Relaxed structures: amorphous Si58Mg33Y9 oxynitride with 40% N

A learned potential made each cell by melting and quenching, and DFT then relaxed it at 0 K.

A cell of the glass, with its volume free (Mg14N24O36Si26Y4), relaxed in r2SCAN+rVV10:
104
Lattice="10.6572 0 0 0 10.6572 0 0 0 10.6572" pbc="T T T"
O 3.99 4.244 0.152
Si 7.833 4.274 0.428
O 0.447 1.976 0.529
Si 10.603 3.553 0.791
N 1.346 4.502 0.845
O 8.01 0.135 0.945
Si 1.029 6.214 0.915
O 8.851 8.322 0.853
N 7.885 5.853 0.991
N 2.435 7.052 1.194
Si 9.386 9.907 1.203
N 2.384 10.614 1.238
Si 6.491 10.22 1.264
N 5.439 1.013 1.362
Si 2.944 3.968 1.362
O 7.259 3.127 1.508
Si 1.523 1.399 1.707
N 2.994 2.301 1.65
O 5.062 6.516 1.659
Si 8.897 6.927 1.818
Si 3.797 0.757 2.041
O 10.495 6.599 1.996
O 9.896 3.662 2.228
Si 3.591 6.537 2.339
Si 6.236 2.212 2.378
O 6.403 9.331 2.553
N 3.266 4.868 2.815
N 9.988 10.091 2.786
Mg 6.679 5.899 2.85
Y 1.972 9.146 2.88
O 5.163 3.105 3.185
O 8.169 7.261 3.21
N 1.029 1.571 3.326
N 3.709 0.001 3.522
O 6.868 1.263 3.522
O 3.363 7.556 3.559
Si 10.296 0.767 3.819
Si 9.482 3.748 3.803
O 8.136 4.593 3.874
Si 4.427 4.346 3.995
N 9.2 2.082 4.305
Y 7.373 8.911 4.391
Mg 1.902 3.139 4.589
N 5.571 5.437 4.586
Si 7.643 1.671 4.882
N 0.036 4.159 4.984
Si 3.748 10.232 5.141
Mg 2.872 7.282 5.347
O 2.363 9.252 5.313
O 10.465 0.305 5.494
N 3.585 4.121 5.525
O 5.132 9.262 5.45
Mg 7.41 5.063 5.639
O 6.926 2.85 5.732
O 1.074 6.68 5.667
N 7.722 0.324 5.917
Si 10.645 5.523 5.996
N 9.333 8.703 5.999
Mg 10.442 2.337 6.133
O 9.152 6.158 6.053
Si 4.752 5.411 6.157
N 6.926 7.381 6.16
Mg 0.713 8.603 6.249
N 3.869 0.752 6.383
Si 9.196 10.299 6.442
O 1.64 2.355 6.493
Mg 4.954 2.71 6.688
N 4.217 6.921 6.684
Si 5.464 8.052 6.715
Si 8.466 7.491 6.824
Mg 5.866 0.136 7.052
Si 2.626 1.372 7.396
Mg 2.43 4.158 7.491
N 5.401 4.547 7.468
Mg 7.694 2.517 7.573
N 0.227 5.083 7.757
N 8.068 4.578 7.852
O 9.732 2.571 7.983
N 5.741 9.078 8.011
O 9.575 10.493 8.001
O 6.09 1.739 8.144
O 0.888 7.947 8.096
O 3.368 2.594 8.252
O 1.695 0.501 8.437
Si 9.551 4.172 8.524
Si 6.591 4.989 8.548
O 8.635 7.612 8.457
Si 1.027 6.412 8.637
O 2.495 5.754 8.724
Mg 10.041 8.81 9.068
Mg 10.55 1.026 9.226
O 6.194 6.4 9.247
Si 4.967 9.441 9.407
O 4.288 0.247 9.592
O 3.681 8.503 9.748
Y 4.896 2.337 9.853
O 6.651 3.989 9.938
Mg 2.475 10.068 9.93
Y 4.143 6.395 10.067
O 0.329 6.603 10.122
Mg 7.446 7.569 10.091
N 9.399 3.922 10.281
O 6.14 9.257 10.61
O 10.384 10.095 10.56

A cell of the glass, with its volume free (Mg15N24O35Si25Y4), relaxed in r2SCAN+rVV10:
103
Lattice="10.597 0 0 0 10.597 0 0 0 10.597" pbc="T T T"
Mg 2.545 5.215 0.026
Si 3.601 1.627 0.081
N 9.569 1.419 0.408
Si 8.396 0.043 0.507
O 7.066 0.971 0.464
Si 5.584 6.583 0.518
Si 4.164 9.165 0.614
N 5.58 8.26 0.929
N 4.128 0.211 1.034
O 4.145 5.864 1.035
O 10.522 8.978 1.05
Si 0.58 1.602 1.069
N 2.594 8.583 1.105
N 4.446 2.676 1.24
Si 7.767 4.542 1.168
O 9.378 4.662 1.263
Si 10.185 6.092 1.258
N 6.795 5.892 1.486
N 1.19 5.545 1.77
Si 1.275 9.36 1.809
O 0.716 2.868 2.044
O 0.923 0.363 2.104
O 8.405 10.229 2.119
Si 4.636 1.281 2.287
O 7.234 3.475 2.259
Mg 7.651 1.6 2.382
O 9.392 6.968 2.388
Y 5.211 4.437 2.576
Y 7.376 8.205 2.551
Si 1.134 4.189 2.843
Y 2.653 7.008 2.917
O 5.986 1.041 3.156
O 1.01 8.812 3.312
O 2.687 4.009 3.443
Mg 9.9 10.442 3.417
N 3.439 1.347 3.578
O 9.229 1.737 3.598
O 4.586 6.642 3.915
Mg 10.264 7.511 3.974
N 0.121 4.2 4.259
O 3.42 8.949 4.266
N 6.237 8.871 4.28
Si 3.493 2.888 4.45
O 9.052 8.943 4.457
Si 9.666 2.885 4.625
Si 3.315 10.592 4.595
N 4.937 3.652 4.73
N 1.369 6.661 4.822
Si 4.908 8.082 4.773
Mg 6.24 0.197 4.959
O 1.796 0.131 5.258
Si 0.399 5.479 5.442
Mg 4.794 5.558 5.564
O 9.451 6.116 5.612
O 0 1.997 5.729
O 8.533 3.316 5.694
Mg 1.7 8.482 5.731
O 4.375 0.094 5.776
O 6.772 5.607 5.808
O 2.608 2.569 5.859
Mg 6.585 3.445 5.982
Si 8.918 9.12 6.082
Si 1.451 1.457 6.171
O 4.586 7.608 6.312
O 8.065 10.508 6.301
Si 8.054 6.28 6.46
O 6.273 1.553 6.56
N 10.479 9.274 6.632
O 8.042 7.884 6.768
O 0.766 5.074 7.031
O 3.611 5.079 6.998
Mg 9.418 2.482 7.247
Si 7.214 0.655 7.539
O 2.299 9.201 7.571
N 1.242 1.066 7.822
Si 0.824 9.901 7.832
Mg 4.159 3.267 7.875
Si 2.248 5.142 7.902
Y 4.212 10.448 7.923
O 6.028 3.963 7.972
O 8.25 5.498 7.959
Mg 4.305 6.847 8.121
O 6.344 10.054 8.224
N 8.116 1.633 8.538
N 2.333 3.725 8.824
Mg 10.106 5.305 8.827
Si 6.905 4.964 8.898
Si 1.259 2.45 9.042
N 10.276 3.21 9.021
N 2.438 6.409 8.953
N 4.334 1.677 9.153
O 0.462 9.25 9.298
N 5.995 6.361 9.413
Mg 6.615 8.61 9.532
O 4.088 8.923 9.539
Mg 2.182 8.224 9.558
Si 8.901 2.497 9.768
Mg 6.135 2.229 9.951
N 7.627 3.862 10.13
Si 9.895 8.443 10.249
N 8.422 9.232 10.155
N 10.1 6.76 10.265
N 1.812 1.666 10.493

A cell of the glass, with its volume free (Mg14N22O35Si24Y4), relaxed in r2SCAN+rVV10:
99
Lattice="10.5906 0 0 0 10.5906 0 0 0 10.5906" pbc="T T T"
O 10.045 8.82 0.012
Si 7.085 5.607 0.599
N 8.992 2.424 0.849
N 7.279 7.306 0.793
N 7.359 0.166 0.942
O 2.824 9.771 0.854
N 5.595 4.947 0.974
O 0.093 4.971 1.04
Y 9.6 7.05 0.958
Mg 3.406 7.855 0.971
N 2.784 4.292 1.052
N 0.303 0.392 1.226
Si 9.534 3.932 1.487
Mg 1.98 2.483 1.713
O 5.294 8.84 1.705
Si 4.19 4.789 1.802
N 8.236 4.998 1.798
Si 1.681 10.221 1.906
Si 9.851 1.496 2.017
Si 6.601 7.946 2.198
Mg 1.528 5.491 2.257
O 3.527 6.406 2.494
Si 7.548 10.555 2.597
O 2.416 0.85 2.706
N 10.572 2.898 2.696
O 1.513 8.82 2.746
Mg 6.562 4.538 3.029
O 0.002 6.754 3.087
N 7.693 8.881 3.116
Y 4.38 10.517 3.095
O 8.921 0.792 3.177
O 4.632 4.058 3.208
O 5.96 6.806 3.269
O 6.377 0.661 3.518
O 1.817 4.363 3.843
Si 4.41 7.124 3.78
Si 0.57 8.106 3.905
O 4.024 8.636 4.054
Mg 9.188 5.652 4.181
Si 0.678 3.275 4.251
O 7.739 4.235 4.511
N 10.06 9.164 4.477
Mg 3.524 4.332 4.744
Si 8.475 8.619 4.719
O 1.424 1.947 4.879
O 4.169 1.219 5.027
O 4.174 6.166 5.083
O 1.507 7.381 5.056
Mg 9.519 0.404 5.192
O 8.485 7.079 5.334
N 10.215 3.946 5.383
Mg 6.361 0.949 5.504
Si 8.569 3.571 5.739
Si 2.796 1.687 5.845
N 7.778 9.756 5.791
O 8.138 1.991 5.967
N 2.98 3.351 6.464
N 5.495 8.071 6.567
Si 4.603 6.674 6.675
Si 1.507 7.443 6.679
N 2.485 0.459 6.937
O 10.293 0.61 6.975
Mg 1.007 4.17 7.039
Si 6.726 9.138 6.979
Mg 4.04 9.66 6.967
O 8.295 4.412 7.117
O 0.856 8.827 7.193
O 0.531 6.259 7.343
N 3.053 7.165 7.315
N 5.131 5.21 7.393
N 5.962 0.029 7.459
Si 1.029 10.435 7.49
O 5.352 2.576 7.585
Si 4.214 3.79 7.553
Mg 8.527 0.92 7.736
Y 8.496 6.553 7.772
Mg 6.964 3.794 8.332
O 7.495 8.475 8.311
Si 5.768 1.278 8.591
O 3.46 9.306 8.795
N 1.261 4.386 9.035
Si 3.169 7.705 9.016
Si 0.805 6.003 9.149
N 7.232 1.956 9.152
O 3.868 3.858 9.184
O 1.03 10.499 9.165
O 7.183 5.32 9.548
O 9.797 6.274 9.461
O 9.203 0.528 9.601
Mg 5.054 5.489 9.57
Mg 2.946 0.36 9.758
O 4.861 0.769 9.806
N 1.814 7.129 9.889
N 4.539 7.322 9.928
Si 2.43 3.694 10.032
Y 5.926 9.06 9.994
Si 10.435 10.291 10.27
O 2.216 2.119 10.377
Si 8.016 1.337 10.516

A cell of the glass, with its volume free (Mg14N23O34Si25Y3), relaxed in r2SCAN+rVV10:
99
Lattice="10.4787 0 0 0 10.4787 0 0 0 10.4787" pbc="T T T"
O 7.585 4.988 0.115
O 1.543 7.229 0.121
O 6.254 7.572 0.128
N 0.335 2.461 0.214
O 8.287 1.708 0.291
Si 0.073 7.952 0.365
N 7.695 9.553 0.449
O 5.021 4.256 0.487
Mg 2.018 9.858 0.647
N 9.083 7.1 0.707
O 5.97 1.346 0.76
Si 4.865 8.355 0.816
Mg 4.129 0.93 0.899
Si 8.97 5.393 0.941
Y 6.785 3.269 1.395
N 0.435 9.101 1.498
O 2.226 1.096 1.747
Si 0.85 2.065 1.822
O 4.305 7.132 1.756
Mg 2.926 5.776 1.997
Si 7.248 9.181 2.141
N 5.537 9.412 2.101
N 8.989 4.464 2.353
Si 10.184 9.863 2.72
O 1.391 3.295 2.776
O 7.389 7.688 2.819
N 10.305 1.134 2.883
O 1.377 6.456 2.997
N 8.437 9.975 3.068
Mg 5.705 6.671 3.218
N 6.463 4.676 3.447
Mg 0.285 4.725 3.63
N 7.565 2.228 3.667
Si 8.02 4.011 3.734
O 3.89 5.074 3.729
Si 4.89 9.484 3.699
Si 8.784 1.028 3.828
O 3.44 10.153 3.77
N 4.774 2.403 4.006
Y 2.579 1.574 4.062
Si 5.081 4.063 4.246
Si 0.956 7.507 4.187
N 0.238 9.105 4.204
Mg 8.491 8.158 4.413
O 6.011 10.462 4.439
O 4.987 8.061 4.467
Si 6.147 1.601 4.65
O 10.137 6.542 4.686
N 8.99 4.181 5.097
Mg 2.939 5.748 5.284
O 2.122 7.484 5.276
N 9.088 0.594 5.474
Si 0.136 10.21 5.642
O 1.16 1.074 5.704
O 1.452 4.536 5.767
Si 9.142 5.739 5.768
O 5.258 4.104 5.906
N 7.989 6.918 5.944
O 6.498 1.652 6.249
Mg 4.679 8.127 6.389
O 4.211 6.238 6.636
Y 9.801 2.508 6.721
Mg 7.509 0.021 7.048
N 0.236 9.225 6.968
Mg 1.741 7.939 7.11
O 6.428 8.666 7.147
Si 5.139 5.077 7.219
O 9.861 5.299 7.214
Si 1.062 4.892 7.327
Si 7.179 7.233 7.374
O 3.409 8.701 7.668
Mg 5.425 1.87 7.864
O 3.903 0.748 7.982
N 6.506 5.721 7.957
N 1.716 6.198 8.078
N 1.082 3.455 8.268
O 4.494 3.945 8.372
N 9.687 0.813 8.469
Mg 2.243 1.734 8.547
Si 0.219 9.925 8.506
O 8.799 3.164 8.663
Mg 8.441 5.067 8.729
O 8.099 7.463 8.748
O 6.742 0.69 8.793
Si 3.366 9.866 8.76
N 1.748 10.327 9.155
O 10.125 8.718 9.479
Si 9.444 1.995 9.632
Si 2.447 6.29 9.564
O 4.003 6.597 9.636
Si 0.89 3.908 9.938
Mg 5.766 5.822 9.938
Si 3.827 3.817 9.967
O 3.463 2.274 10.072
O 10.147 4.98 10.274
Si 7.864 7.982 10.275
Si 7.111 0.58 10.35
N 2.381 4.702 10.415
N 3.975 9.512 10.386

A cell of the glass, with its volume free (Mg14N24O34Si25Y4), relaxed in r2SCAN+rVV10:
101
Lattice="10.6842 0 0 0 10.6842 0 0 0 10.6842" pbc="T T T"
N 8.109 8.525 0.033
O 9.016 1.07 0.119
O 3.612 4.866 0.34
N 9.299 5.955 0.56
O 9.2 3.369 0.99
Si 4.97 4.159 0.958
Si 2.066 4.687 0.987
Si 1.785 7.711 1.038
Si 9.186 7.664 0.995
N 5.471 7.792 1.053
N 0.166 8.393 1.234
Mg 5.938 0.855 1.254
Mg 1.23 1.231 1.45
Si 8.9 1.796 1.58
N 4.846 2.584 1.609
O 2.92 8.799 1.552
Si 9.219 4.808 1.877
N 1.899 6.196 1.946
N 2.066 3.302 1.992
Si 4.482 8.701 2.122
O 5.144 5.071 2.33
O 5.265 10.095 2.439
O 10.291 1.7 2.496
O 8.635 7.404 2.521
N 7.583 1.436 2.563
Si 3.48 2.605 2.604
O 7.751 4.745 2.592
Y 6.615 6.652 2.718
Si 0.083 9.018 2.877
Mg 6.679 3.2 3.024
O 1.202 10.226 2.973
N 10.415 4.923 3.08
O 2.915 1.186 3.163
O 9.371 9.734 3.317
Mg 3.587 5.787 3.391
Si 0.816 6.171 3.446
Mg 0.644 3.164 3.608
N 4.404 7.754 3.597
Mg 7.126 10.445 3.768
O 3.92 3.462 3.958
N 0.394 7.763 3.993
Si 1.955 0.321 4.237
Mg 9.608 0.801 4.173
O 6.91 8.321 4.329
Mg 8.898 8.07 4.394
N 1.969 5.804 4.705
Si 5.355 8.54 4.764
N 0.728 1.251 4.988
O 6.334 3.319 5.036
O 5.531 10.213 5.082
Si 4.727 3.262 5.329
N 2.929 10.098 5.251
O 8.366 0.16 5.498
O 1.61 3.428 5.71
Y 2.528 7.893 5.738
O 7.09 5.756 5.946
Si 4.287 0.045 5.999
O 4.274 1.808 5.967
O 8.741 3.672 6.098
Si 1.57 5.013 6.142
O 4.336 4.505 6.211
O 4.794 8.004 6.192
Si 7.181 4.183 6.328
O 8.859 8.366 6.348
Si 1.056 2.02 6.484
O 10.629 5.31 6.62
Si 8.499 9.947 6.843
Mg 10.316 7.393 7.069
Si 9.8 3.977 7.285
O 1.25 8.415 7.364
N 2.12 1.145 7.47
N 2.376 5.514 7.527
Y 6.573 7.411 7.452
N 4.552 0.175 7.731
Si 3.692 1.673 7.745
N 0.049 2.665 7.705
N 7.134 9.752 7.747
N 6.714 3.628 7.819
Si 3.867 4.714 7.807
O 9.664 10.369 7.99
N 3.683 3.137 8.485
N 4.971 5.699 8.59
Y 1.034 10.232 8.614
Si 5.752 10.024 8.674
O 9.368 4.345 8.869
O 10.083 6.821 8.877
Si 6.303 4.731 8.98
O 7.487 5.996 9.1
Mg 1.268 6.147 9.091
N 5.421 8.4 9.144
Mg 1.782 2.855 9.174
Si 9.042 5.815 9.586
Mg 8.304 10.323 9.673
Mg 9.911 2.519 9.804
Mg 4.262 7.013 10.001
O 1.045 1.318 10.204
O 2.241 7.397 10.196
O 1.193 4.49 10.303
N 6.24 10.501 10.265
O 6.183 4.246 10.573
Si 6.384 8.729 10.599

A cell of the glass, with its volume free (Mg14N22O35Si24Y4), relaxed in r2SCAN+rVV10:
99
Lattice="10.5199 0 0 0 10.5199 0 0 0 10.5199" pbc="T T T"
O 8.15 6.541 0.017
Y 9.97 7.877 0.085
N 7.244 1.254 0.206
Si 2.556 5.083 0.303
O 2.248 6.653 0.681
N 10.375 5.477 0.812
N 6.352 3.946 0.921
O 4.662 1.648 1.043
Si 0.576 0.128 1.059
Mg 8.369 4.891 1.143
O 4.165 8.739 1.094
O 0.983 9.088 1.129
Si 6.238 2.27 1.187
O 9.908 2.992 1.193
N 2.131 3.807 1.347
Si 5.717 8.143 1.317
Si 7.649 0.233 1.553
Si 0.45 4.112 1.669
N 6.643 9.442 1.702
N 9.417 10.461 1.697
O 1.792 0.88 1.887
Mg 2.448 8.178 2.043
Mg 4.902 0.082 2.229
O 5.61 7.105 2.549
N 6.728 1.392 2.645
Mg 5.99 5.151 2.76
O 8.026 5.658 2.938
O 9.5 7.904 2.853
Si 9.76 9.528 3.168
Mg 2.798 3.378 3.264
O 0.586 4.186 3.363
O 3.469 10.017 3.414
Si 2.074 0.386 3.523
O 8.936 2.659 3.547
O 4.134 4.808 3.495
O 2.991 7.315 3.65
Si 8.788 6.744 3.832
Si 7.471 2.266 3.877
N 0.724 9.882 3.86
O 6.477 3.632 4.137
Mg 4.669 8.385 4.085
O 8.45 9.937 4.117
Mg 0.043 2.242 4.3
N 2.081 1.831 4.366
Si 3.486 5.978 4.383
O 10.017 6.086 4.791
Si 0.571 4.858 4.893
O 2.163 5.287 5.093
N 7.912 7.474 5.111
Si 7.508 9.115 5.182
N 5.895 9.487 5.372
N 7.34 1.885 5.59
N 4.58 6.68 5.576
O 10.03 1.046 5.803
Si 6.605 3.458 5.786
Mg 0.515 9.858 5.903
N 0.35 3.808 6.172
Mg 6.549 6.421 6.324
Mg 1.654 1.985 6.359
O 7.549 4.632 6.399
Si 8.561 1.048 6.454
O 5.141 3.581 6.455
O 0.353 8.104 6.65
O 8.303 9.832 6.641
Si 3.63 7.439 6.712
O 4.594 1.08 6.846
Mg 9.256 7.011 6.776
Si 5.242 10.075 6.842
O 1.712 0.231 7.179
Mg 9.139 3.725 7.23
N 3.836 9.023 7.233
Mg 1.957 4.635 7.404
Si 4.449 2.561 7.544
O 2.852 2.903 7.622
N 2.538 6.58 7.593
O 8.649 1.845 7.836
N 7.441 7.47 7.936
Si 1.106 7.511 7.98
Si 7.646 9.175 8.232
Si 2.564 9.906 8.248
N 6.232 10.032 8.212
N 10.397 6.513 8.638
O 6.404 5.236 8.98
N 1.698 8.688 9.027
N 5.072 2.75 9.105
O 9.456 4.003 9.13
O 3.471 0.25 9.306
O 8.79 9.394 9.344
Si 7.041 6.68 9.397
O 1.547 4.566 9.457
Mg 5.543 0.754 9.574
Si 10.489 5.144 9.652
Y 3.644 7.502 9.761
Y 9.228 1.889 9.927
Si 5.442 4.241 9.917
O 0.692 0.945 10.177
N 4.068 5.172 10.164
Y 2.779 2.094 10.309
O 5.873 7.524 10.263
